Relaxed surfaces of TaC (P63/mmc)

Miller indices refer to the conventional cell with roughly a = 3.1 Å, c = 20.8 Å. A slab's termination, or an adsorbate's site, needn't be the most stable one. Unless it was free, the lattice is the bulk crystal's, which may come from another functional.

A (10-10) slab (32 C and 32 Ta atoms), relaxed in r2SCAN:
64
Lattice="3.1378 0 0 0 20.8164 0 0 0 30.2985" pbc="T T F"
Ta 0 5.204 7.808
C 1.569 3.806 8.39
C 1.569 6.602 8.39
Ta 0 2.649 9.439
Ta 0 7.759 9.439
C 1.569 1.275 10.162
C 1.569 9.134 10.162
Ta 1.569 5.204 10.26
C 0 3.843 11.123
C 0 6.566 11.123
Ta 0 0.101 11.194
Ta 0 10.307 11.194
C 1.569 11.705 11.917
C 1.569 19.519 11.917
Ta 1.569 2.61 12.095
Ta 1.569 7.798 12.095
C 0 1.29 12.882
C 0 9.119 12.882
Ta 0 5.204 12.972
Ta 0 12.888 12.958
Ta 0 18.336 12.958
C 1.569 14.236 13.686
C 1.569 16.989 13.686
Ta 1.569 0.068 13.84
Ta 1.569 10.341 13.84
C 1.569 3.887 13.887
C 1.569 6.521 13.887
Ta 0 15.612 14.516
C 0 11.721 14.638
C 0 19.504 14.638
Ta 0 2.581 14.679
Ta 0 7.827 14.679
Ta 1.569 12.989 15.619
Ta 1.569 18.236 15.619
C 1.569 1.312 15.661
C 1.569 9.096 15.661
Ta 1.569 5.204 15.783
C 0 14.295 16.411
C 0 16.929 16.411
Ta 0 10.476 16.458
Ta 0 20.749 16.458
C 0 3.828 16.612
C 0 6.581 16.612
Ta 1.569 2.48 17.341
Ta 1.569 7.928 17.341
Ta 1.569 15.612 17.327
C 1.569 11.698 17.417
C 1.569 19.527 17.417
Ta 0 13.018 18.204
Ta 0 18.206 18.204
C 0 1.297 18.382
C 0 9.111 18.382
Ta 1.569 10.509 19.104
Ta 1.569 20.716 19.104
C 1.569 14.251 19.176
C 1.569 16.974 19.176
Ta 0 15.612 20.038
C 0 11.683 20.137
C 0 19.542 20.137
Ta 1.569 13.057 20.859
Ta 1.569 18.168 20.859
C 0 14.214 21.908
C 0 17.01 21.908
Ta 1.569 15.612 22.49

A (10-12) slab (32 C and 32 Ta atoms), relaxed in r2SCAN:
64
Lattice="3.1378 0 0 0 21.5142 0 0 0 29.9945" pbc="T T F"
C 0 6.04 7.779
Ta 1.569 7.045 8.744
Ta 0 4.49 9.086
C 1.569 2.926 9.338
C 0 8.262 9.871
Ta 0 1.615 10.108
C 1.569 5.564 10.2
C 1.569 0.08 10.501
Ta 1.569 9.183 11.118
Ta 0 20.179 11.196
Ta 0 6.52 11.388
C 1.569 18.642 11.548
Ta 1.569 3.862 11.604
C 0 2.317 12.065
C 0 10.375 12.141
Ta 0 17.241 12.264
C 1.569 7.639 12.491
C 1.569 15.658 12.63
Ta 1.569 0.899 12.709
C 0 4.922 12.831
C 0 20.912 13.108
Ta 1.569 11.356 13.33
Ta 0 14.333 13.305
Ta 0 8.629 13.743
Ta 1.569 19.502 13.757
Ta 1.569 5.935 14.038
Ta 0 3.229 14.199
C 0 17.964 14.167
C 0 12.43 14.539
C 1.569 1.672 14.731
C 1.569 9.782 14.774
Ta 1.569 16.517 14.822
Ta 0 0.192 15.172
C 0 6.927 15.22
C 0 15.037 15.264
C 1.569 4.279 15.456
Ta 1.569 13.48 15.795
C 1.569 20.259 15.827
Ta 0 10.774 15.957
Ta 0 18.721 16.237
Ta 1.569 8.08 16.251
Ta 1.569 2.376 16.689
Ta 0 5.354 16.664
C 1.569 17.311 16.886
C 1.569 11.787 17.163
Ta 0 15.81 17.286
C 0 1.051 17.364
C 0 9.07 17.503
Ta 1.569 20.983 17.731
C 1.569 6.334 17.853
C 1.569 14.392 17.93
Ta 0 12.847 18.391
C 0 19.581 18.446
Ta 1.569 10.189 18.607
Ta 1.569 18.044 18.799
Ta 0 7.526 18.877
C 0 16.63 19.493
C 0 11.145 19.795
Ta 1.569 15.094 19.887
C 1.569 8.447 20.124
C 0 13.783 20.656
Ta 1.569 12.219 20.908
Ta 0 9.664 21.25
C 1.569 10.669 22.215

A (10-11) slab (32 C and 32 Ta atoms), relaxed in r2SCAN with the first 41 atoms held:
64
Lattice="3.1378 0 0 1.5689 20.9931 0 0 0 30.4436" pbc="T T F"
Ta 3.138 9.617 11.716
Ta 1.569 17.486 11.83
C 3.138 0.359 12.335
Ta 1.569 6.931 12.279
C 3.138 16.114 12.564
Ta 3.138 4.222 12.839
C 1.569 10.797 12.784
Ta 3.138 19.938 13.064
C 3.138 8.085 13.343
Ta 1.569 14.66 13.288
C 1.569 2.768 13.563
Ta 3.138 11.952 13.848
C 1.569 18.523 13.792
C 1.569 5.442 13.912
Ta 3.138 1.397 14.297
Ta 1.569 9.265 14.411
Ta 3.138 17.134 14.525
C 1.569 13.089 14.91
C 1.569 0.008 15.029
Ta 3.138 6.579 14.974
C 1.569 15.762 15.259
Ta 1.569 3.871 15.534
C 3.138 10.445 15.478
Ta 1.569 19.586 15.758
C 1.569 7.734 16.038
Ta 3.138 14.308 15.983
C 3.138 2.417 16.257
Ta 1.569 11.6 16.543
C 3.138 18.172 16.487
C 3.138 5.09 16.606
Ta 1.569 1.045 16.992
Ta 3.138 8.914 17.105
Ta 1.569 16.783 17.219
C 3.138 12.737 17.605
Ta 1.569 6.227 17.668
C 1.569 20.649 17.724
C 3.138 15.411 17.954
C 1.569 10.094 18.173
Ta 3.138 19.234 18.453
C 3.138 7.382 18.732
Ta 1.569 13.957 18.677
Ta 3.138 4.876 7.759
C 1.569 3.407 8.154
C 1.569 6.201 8.508
Ta 3.138 2.114 9.049
C 1.569 0.65 9.601
Ta 3.138 7.248 9.685
Ta 1.569 4.58 10.175
Ta 1.569 20.337 10.485
C 1.569 8.548 10.569
C 3.138 3.091 10.858
C 3.138 18.826 11
C 3.138 5.819 11.193
Ta 1.569 1.717 11.671
Ta 3.138 11.264 19.182
C 1.569 17.882 19.269
Ta 1.569 8.671 19.706
Ta 3.138 16.371 19.827
C 1.569 12.402 20.244
C 1.569 15.142 20.769
C 3.138 9.713 20.862
Ta 3.138 13.616 21.224
Ta 1.569 11.093 21.846
C 3.138 12.192 22.687

A (10-13) slab (40 C and 40 Ta atoms), relaxed in r2SCAN with the first 41 atoms held:
80
Lattice="3.1378 0 0 1.5689 22.3558 0 0 0 30.3637" pbc="T T F"
Ta 1.569 0.1 11.909
C 1.569 20.932 12.285
C 3.138 4.119 12.511
C 1.569 6.822 12.596
C 3.138 9.588 12.707
Ta 3.138 19.383 12.652
C 1.569 12.291 12.793
C 1.569 17.835 13.018
Ta 3.138 16.31 13.394
Ta 3.138 2.203 13.706
Ta 1.569 4.967 13.815
C 1.569 14.802 13.776
Ta 3.138 7.71 13.917
Ta 1.569 10.452 14.018
C 1.569 0.618 14.058
Ta 3.138 13.216 14.128
Ta 1.569 21.465 14.44
C 3.138 19.941 14.815
C 1.569 3.128 15.041
C 3.138 5.831 15.126
C 1.569 8.598 15.237
Ta 1.569 18.392 15.182
C 3.138 11.3 15.323
C 3.138 16.844 15.548
Ta 1.569 15.319 15.924
Ta 1.569 1.212 16.236
Ta 3.138 3.976 16.346
C 3.138 13.811 16.306
Ta 1.569 6.719 16.447
Ta 3.138 9.462 16.548
C 1.569 21.983 16.588
Ta 1.569 12.225 16.658
Ta 3.138 20.474 16.97
C 1.569 18.95 17.346
C 3.138 2.137 17.571
C 1.569 4.84 17.657
Ta 3.138 17.401 17.712
C 3.138 7.607 17.767
C 1.569 10.309 17.853
C 1.569 15.853 18.078
Ta 3.138 14.328 18.454
C 3.138 5.817 7.641
Ta 1.569 6.723 8.607
Ta 3.138 4.129 8.811
C 1.569 2.536 8.896
Ta 3.138 9.584 9.072
Ta 3.138 1.129 9.469
C 3.138 21.886 9.709
C 1.569 5.08 10.01
C 3.138 7.804 10.03
C 1.569 10.585 10.092
Ta 1.569 20.371 10.244
C 3.138 18.818 10.41
Ta 1.569 17.323 10.987
Ta 1.569 3.177 11.236
C 3.138 15.697 11.159
Ta 3.138 5.998 11.268
Ta 1.569 8.651 11.427
C 3.138 1.59 11.496
Ta 3.138 11.364 11.498
Ta 1.569 14.321 11.716
Ta 3.138 0.115 18.635
Ta 1.569 3.061 18.924
C 1.569 12.834 18.88
Ta 1.569 8.506 19.023
Ta 3.138 5.691 19.197
Ta 3.138 11.236 19.158
C 3.138 21.093 19.195
Ta 1.569 19.466 19.377
C 3.138 17.976 19.948
C 3.138 3.844 20.019
Ta 1.569 16.414 20.117
C 1.569 6.675 20.34
C 3.138 9.376 20.336
C 3.138 14.908 20.661
Ta 1.569 13.33 20.901
C 3.138 11.91 21.497
Ta 3.138 7.756 21.618
Ta 1.569 10.335 21.571
C 1.569 8.622 22.678
